Computed properties of AgInSnTe3Se (P1)

This crystal was derived from AgInSnTe4 (I-4; itself a constructed crystal) by replacing 25% of the Te by Se in an ordered pattern.

Structure relaxed by HSE06 in our DFT code. Relaxed separately: r2SCAN (our DFT code) and the machine-learned potential MACE-MPA-0+D3(BJ).

Computing times, on virtual CPUs of a shared AMD EPYC server
Method | k-points | One run
HSE06 (our DFT code) | 3×3×3 | 2.4 min on 1 CPU
r2SCAN (our DFT code) | 6×6×6 | 2.3 min on 2 CPUs
SCAN (VASP) | 6×6×6 | not given
M06-HF (VASP) | 3×3×3 | not given
MACE-MPA-0+D3(BJ) | n/a | under 1 s on 1 CPU
One run is the wall time to compute the 7-atom cell from scratch, at fixed geometry with those k-points, plus any analysis of its bands, orbitals and charges, which differs between methods. Semilocal runs correct the energies, forces and stresses of HSE06 (our DFT code) for a coarse k-mesh, and a single run's time leaves them out.

Spin-orbit coupling is left out of the properties listed below, though the crystal holds Te. The HSE06 k-mesh is coarse, which can put its gap about 0.05 eV off.

The crystal is triclinic (P1). Its primitive cell in POSCAR format:
AgInSnTe3Se
1.0
-3.1056 3.159 6.0821
3.1256 -3.0192 6.0214
3.1533 3.0671 -6.0112
Ag In Sn Se Te
1 1 1 1 3
Direct
0.0044 0.9959 0.9957
0.2567 0.7529 0.5164
0.4967 0.5101 0.0018
0.3951 0.8818 0.0183
0.0971 0.1462 0.5113
0.8615 0.3776 0.9588
0.6386 0.5855 0.4977

Method | Band gap (eV) | Formation energy (eV/atom) | Volume per atom (Å³) | Bulk modulus (GPa)
HSE06 | 1.37 | −0.356 | 33.79 | n/a
r2SCAN | 0.94 | −0.340 | 33.64 | n/a
MACE-MPA-0+D3(BJ) | n/a | −0.223 | 31.93 | 30

In HSE06 the gap is direct. M06-HF typically makes a semiconductor's gap 4.5 eV too wide. The hybrid M06-HF in the program VASP disagrees on the band gap, giving 5.99 eV. PBEsol in our DFT code disagrees on the band gap, giving 0.42 eV.

At 0 K, HSE06 finds no imaginary vibration at the zone centre. Its HSE06 energy of mixing from AgInSnTe4 and AgInSnSe4 in the I-4 structure is +5 meV/atom.